Relaxed structures from a DFT study of the reaction N-H* + AlMe2(OiPr) → N-AlMe(OiPr)* + CH4 (first ligand exchange) on Si(100)-(2×1), with one NH2 and one H on each dimer, and every NH2 on the same side of the row

They can include metastable forms, forms that only their symmetry keeps from distorting, and reference structures, such as a clean host or a free molecule. Many lattices were held, and may come from another functional. Learned potentials proposed many of the starting structures, and made any amorphous part.

A slab (1 Al, 4 C, 37 H, 4 N, 1 O and 56 Si atoms), relaxed in r2SCAN+rVV10 with the first 32 atoms held:
103
Lattice="10.8715 0 0 0 10.8715 0 0 0 27.5" pbc="T T F"
H 0.806 0.806 6.005
H 6.239 0.804 6
H 1.912 1.912 6.005
H 7.35 1.914 6
H 3.524 3.524 6.005
H 8.957 3.522 6
H 4.63 4.63 6.005
H 10.068 4.632 6
H 0.804 6.239 6
H 6.242 6.242 6.005
H 7.348 7.348 6.005
H 1.914 7.35 6
H 3.522 8.957 6
H 8.959 8.959 6.005
H 4.632 10.068 6
H 10.066 10.066 6.005
Si 0 0 6.928
Si 5.436 0 6.928
Si 2.718 2.718 6.928
Si 8.154 2.718 6.928
Si 0 5.436 6.928
Si 5.436 5.436 6.928
Si 2.718 8.154 6.928
Si 8.154 8.154 6.928
Si 4.077 1.359 8.287
Si 9.513 1.359 8.287
Si 1.359 4.077 8.287
Si 6.795 4.077 8.287
Si 4.077 6.795 8.287
Si 9.513 6.795 8.287
Si 1.359 9.513 8.287
Si 6.795 9.513 8.287
Si 8.13 0.023 9.641
Si 5.45 2.696 9.643
Si 10.85 2.741 9.642
Si 8.177 5.421 9.642
Si 2.694 5.459 9.644
Si 0.023 8.121 9.638
Si 5.411 8.178 9.642
Si 2.748 10.851 9.639
Si 1.372 1.364 10.91
Si 4.066 4.074 10.925
Si 6.793 6.801 10.92
Si 9.508 9.498 10.905
Si 6.788 1.357 11.073
Si 9.517 4.087 11.075
Si 1.357 6.791 11.085
Si 4.079 9.513 11.082
Si 5.448 5.422 12.227
Si 8.144 8.164 12.248
Si 0.034 10.832 12.191
Si 2.703 2.726 12.257
Si 5.438 0 12.485
Si 8.156 2.719 12.451
Si 0.003 5.431 12.495
Si 2.722 8.149 12.477
Si 9.641 1.293 13.615
Si 3.997 1.43 13.721
Si 6.728 4.135 13.722
Si 4.161 6.713 13.699
Si 9.436 6.877 13.722
Si 1.3 9.581 13.733
Si 1.418 3.999 13.775
Si 6.859 9.446 13.763
Si 2.2 0.521 14.94
Si 4.918 3.229 14.927
Si 7.651 5.933 14.935
Si 10.374 8.658 14.949
Si 8.721 10.41 14.864
Si 0.452 2.207 14.998
Si 3.212 4.97 14.969
Si 5.926 7.621 14.977
H 2.635 0.135 16.315
H 5.308 2.844 16.323
H 8.023 5.564 16.339
H 10.683 8.272 16.351
N 8.39 0.221 16.541
H 7.558 0.812 16.501
N 2.753 5.574 16.523
N 10.684 2.487 16.564
N 5.4 7.863 16.624
H 10.492 3.459 16.782
H 4.703 8.576 16.808
H 3.427 6.169 16.992
H 2.303 4.951 17.181
H 8.16 10.339 17.191
H 6.087 7.848 17.365
H 1.859 9.031 17.462
Al 9.793 1.251 17.597
O 10.732 10.701 17.919
H 1.759 0.456 18.415
H 7.946 2.783 18.547
C 1.62 9.194 18.517
C 1.013 10.573 18.725
H 0.905 8.421 18.82
C 8.696 2.108 18.98
H 2.532 9.074 19.11
H 8.152 1.385 19.6
H 9.291 2.717 19.67
C 0.678 10.811 20.192
H 0.267 0.941 20.342
H 10.803 10.083 20.526
H 1.568 10.709 20.821

A slab (1 Al, 4 C, 37 H, 4 N, 1 O and 56 Si atoms), relaxed in r2SCAN+rVV10 with the first 32 atoms held:
103
Lattice="10.8715 0 0 0 10.8715 0 0 0 27.5" pbc="T T F"
H 0.806 0.806 6.006
H 6.239 0.804 6
H 1.912 1.912 6.006
H 7.35 1.914 6
H 3.524 3.524 6.006
H 8.957 3.522 6
H 4.63 4.63 6.006
H 10.068 4.632 6
H 0.804 6.239 6
H 6.242 6.242 6.006
H 7.348 7.348 6.006
H 1.914 7.35 6
H 3.522 8.957 6
H 8.959 8.959 6.006
H 4.632 10.068 6
H 10.066 10.066 6.006
Si 0 0 6.928
Si 5.436 0 6.928
Si 2.718 2.718 6.928
Si 8.154 2.718 6.928
Si 0 5.436 6.928
Si 5.436 5.436 6.928
Si 2.718 8.154 6.928
Si 8.154 8.154 6.928
Si 4.077 1.359 8.287
Si 9.513 1.359 8.287
Si 1.359 4.077 8.287
Si 6.795 4.077 8.287
Si 4.077 6.795 8.287
Si 9.513 6.795 8.287
Si 1.359 9.513 8.287
Si 6.795 9.513 8.287
Si 8.13 0.024 9.64
Si 5.447 2.701 9.646
Si 10.85 2.74 9.643
Si 8.178 5.418 9.643
Si 2.695 5.459 9.645
Si 0.027 8.119 9.638
Si 5.411 8.178 9.642
Si 2.748 10.85 9.64
Si 1.372 1.363 10.911
Si 4.063 4.076 10.934
Si 6.79 6.797 10.919
Si 9.512 9.499 10.898
Si 6.789 1.362 11.072
Si 9.518 4.083 11.078
Si 1.359 6.788 11.088
Si 4.077 9.51 11.084
Si 5.442 5.429 12.239
Si 8.152 8.159 12.231
Si 0.035 10.83 12.19
Si 2.695 2.729 12.264
Si 5.435 0.007 12.477
Si 8.156 2.717 12.458
Si 0.008 5.425 12.496
Si 2.725 8.142 12.485
Si 9.644 1.285 13.621
Si 3.99 1.427 13.722
Si 6.734 4.145 13.728
Si 4.172 6.726 13.73
Si 9.44 6.876 13.708
Si 6.874 9.456 13.732
Si 1.3 9.58 13.732
Si 1.42 4.002 13.794
Si 2.197 0.515 14.948
Si 4.931 3.215 14.93
Si 7.656 5.948 14.937
Si 10.378 8.648 14.947
Si 8.719 10.401 14.872
Si 0.446 2.203 15.011
Si 3.249 4.952 14.985
Si 5.961 7.67 14.975
H 2.657 0.112 16.309
H 5.314 2.832 16.33
H 8.039 5.577 16.336
H 10.732 8.174 16.311
H 7.599 0.912 16.44
N 8.358 0.234 16.531
N 10.647 2.438 16.573
N 3.014 5.455 16.638
N 5.662 8.187 16.617
H 5.044 8.986 16.714
H 2.442 6.278 16.788
H 10.491 3.397 16.858
H 7.996 10.374 17.147
H 5.341 7.46 17.248
H 2.747 4.741 17.305
O 10.852 10.529 17.506
Al 9.885 1.089 17.569
H 1.623 9.354 17.719
C 0.913 9.913 18.357
H 2.177 0.793 18.495
H 10.512 8.195 18.68
H 8.242 2.435 19.042
C 1.701 0.067 19.16
C 9.033 1.696 19.226
C 0.209 8.918 19.27
H 1.031 0.609 19.837
H 8.57 0.875 19.787
H 2.476 10.46 19.766
H 9.744 2.174 19.909
H 0.926 8.374 19.894
H 10.384 9.446 19.93

A slab (1 Al, 4 C, 37 H, 4 N, 1 O and 56 Si atoms), relaxed in r2SCAN+rVV10 with the first 32 atoms held:
103
Lattice="10.8715 0 0 0 10.8715 0 0 0 27.5" pbc="T T F"
H 0.806 0.806 6.006
H 6.239 0.804 6
H 1.912 1.912 6.006
H 7.35 1.914 6
H 3.524 3.524 6.006
H 8.957 3.522 6
H 4.63 4.63 6.006
H 10.068 4.632 6
H 0.804 6.239 6
H 6.242 6.242 6.006
H 7.348 7.348 6.006
H 1.914 7.35 6
H 3.522 8.957 6
H 8.959 8.959 6.006
H 4.632 10.068 6
H 10.066 10.066 6.006
Si 0 0 6.928
Si 5.436 0 6.928
Si 2.718 2.718 6.928
Si 8.154 2.718 6.928
Si 0 5.436 6.928
Si 5.436 5.436 6.928
Si 2.718 8.154 6.928
Si 8.154 8.154 6.928
Si 4.077 1.359 8.287
Si 9.513 1.359 8.287
Si 1.359 4.077 8.287
Si 6.795 4.077 8.287
Si 4.077 6.795 8.287
Si 9.513 6.795 8.287
Si 1.359 9.513 8.287
Si 6.795 9.513 8.287
Si 8.132 0.024 9.642
Si 5.462 2.698 9.641
Si 10.847 2.74 9.644
Si 8.176 5.409 9.641
Si 2.696 5.459 9.64
Si 0.023 8.136 9.643
Si 5.411 8.177 9.642
Si 2.738 10.848 9.642
Si 1.355 1.355 10.92
Si 4.083 4.083 10.914
Si 6.792 6.791 10.911
Si 9.52 9.524 10.92
Si 6.8 1.363 11.079
Si 9.505 4.07 11.082
Si 1.36 6.795 11.074
Si 4.073 9.512 11.079
Si 2.732 2.71 12.217
Si 5.438 5.438 12.242
Si 8.166 8.143 12.212
Si 10.868 0.011 12.258
Si 5.442 -0.001 12.466
Si 8.16 2.705 12.496
Si 0.002 5.43 12.464
Si 2.721 8.144 12.479
Si 4.006 1.421 13.715
Si 1.436 3.993 13.687
Si 6.723 4.148 13.727
Si 4.151 6.722 13.739
Si 9.437 6.854 13.707
Si 6.878 9.43 13.683
Si 1.287 9.57 13.724
Si 9.585 1.285 13.773
Si 2.205 0.501 14.914
Si 4.917 3.224 14.929
Si 7.635 5.954 14.925
Si 5.933 7.689 14.948
Si 10.353 8.648 14.923
Si 0.524 2.235 14.972
Si 3.2 4.923 14.95
Si 8.628 10.34 14.969
H 2.575 0.174 16.331
H 5.276 2.858 16.34
H 8.017 5.587 16.326
H 10.73 8.232 16.31
N 5.49 8.311 16.507
N 0.298 2.766 16.614
N 2.694 5.253 16.6
N 8.086 10.596 16.607
H 7.331 0.395 16.712
H 0.641 3.721 16.72
H 2.215 6.132 16.76
H 6.201 8.876 16.963
H 5.044 7.694 17.173
H 3.379 5.107 17.33
H 8.833 10.82 17.264
H 1.282 8.953 17.987
Al 0.4 1.867 18.145
O 10.659 0.269 18.178
H 9.606 8.691 18.408
H 2.185 10.162 18.91
C 1.341 9.466 18.951
C 0.04 10.2 19.226
C 9.733 9.251 19.339
H 8.808 9.8 19.532
H 1.421 3.702 19.599
H 1.544 8.728 19.734
C 1.11 2.667 19.767
H 1.986 2.118 20.13
H 9.89 8.541 20.156
H 0.14 10.746 20.18
H 0.382 2.667 20.585
